Relaxed structures: R-3m PtCoO2(0001) on Pm-3m ZrIr3(111)

4 cells of PtCoO2(0001) on 1 of ZrIr3(111), with [11-20] along [10-1]; the film is strained by −1.0% and −1.0% in the plane and +0.5% along its normal. The learned potential PET-MAD placed the film on the substrate, for up to three pairs of terminations. DFT then relaxed up to 6 Å on each side of the interface, with the rest of the substrate held and the rest of the film rigid, and the same atoms of each slab alone.

The interface (8 Co, 18 Ir, 16 O, 8 Pt and 6 Zr atoms), relaxed in r2SCAN+rVV10:
56
Lattice="5.5759 0 0 -2.7879 4.8288 0 0 0 38.4" pbc="T T F"
Ir 0.003 1.609 7.49
Zr 2.792 1.608 7.486
Ir -1.395 4.023 7.489
Ir 1.392 4.019 7.489
Ir 1.399 0.811 9.701
Ir 4.178 0.807 9.7
Zr -0.005 3.222 9.685
Ir 2.787 3.213 9.7
Zr 0 0 11.981
Ir 2.788 0 11.981
Ir -1.394 2.414 11.981
Ir 1.394 2.414 11.981
Zr 2.793 1.606 14.241
Ir 0.005 1.605 14.26
Ir -1.391 4.022 14.261
Ir 1.4 4.021 14.26
Ir 1.397 0.799 16.53
Ir 4.192 0.798 16.529
Zr 0.006 3.215 16.516
Ir 2.794 3.219 16.53
Ir 2.798 0.005 18.79
Ir 1.412 2.402 18.793
Ir 4.183 2.401 18.79
Zr -2.777 4.82 18.756
Pt 1.418 0.819 21.033
Pt 4.163 0.813 21.035
Pt -0.006 3.22 21.022
Pt 2.786 3.187 21.033
O 1.387 0.794 23.146
O 4.191 0.795 23.146
O 0 3.216 23.116
O 2.79 3.224 23.146
Co 1.395 2.41 24.11
Co 4.183 2.41 24.11
Co 0.001 4.824 24.111
Co 2.789 4.824 24.121
O 0.002 1.608 25.092
O 2.789 1.605 25.093
O -1.39 4.018 25.093
O 1.393 4.017 25.092
Pt 0.004 1.607 27.099
Pt 2.792 1.607 27.099
Pt -1.39 4.021 27.099
Pt 1.398 4.021 27.099
O 0.008 1.611 29.067
O 2.796 1.611 29.067
O -1.386 4.025 29.067
O 1.402 4.025 29.067
Co 1.401 0.806 30.078
Co 4.189 0.806 30.078
Co 0.008 3.22 30.078
Co 2.796 3.22 30.078
O 0.008 0.002 30.96
O 2.796 0.002 30.96
O -1.386 2.416 30.96
O 1.402 2.416 30.96

The strained slab of R-3m PtCoO2(0001) alone (8 Co, 16 O and 8 Pt atoms), relaxed in r2SCAN+rVV10:
32
Lattice="5.5759 0 0 -2.7879 4.8288 0 0 0 23.04" pbc="T T F"
Pt 1.392 0.799 6.584
Pt 4.18 0.799 6.584
Pt -0.002 3.213 6.584
Pt 2.786 3.213 6.584
O 1.392 0.798 8.649
O 4.179 0.798 8.649
O -0.003 3.212 8.649
O 2.785 3.212 8.649
Co 1.391 2.408 9.623
Co 4.179 2.408 9.623
Co -0.003 4.822 9.623
Co 2.785 4.822 9.623
O -0.003 1.602 10.608
O 2.785 1.602 10.608
O -1.397 4.017 10.608
O 1.392 4.017 10.608
Pt -0.001 1.603 12.614
Pt 2.787 1.603 12.614
Pt -1.395 4.018 12.614
Pt 1.393 4.018 12.614
O 0.004 1.607 14.582
O 2.792 1.607 14.582
O -1.39 4.022 14.582
O 1.398 4.022 14.582
Co 1.397 0.803 15.593
Co 4.185 0.803 15.593
Co 0.003 3.217 15.593
Co 2.791 3.217 15.593
O -1.391 2.413 16.475
O 1.397 2.413 16.475
O -2.784 4.827 16.475
O 0.003 4.827 16.475
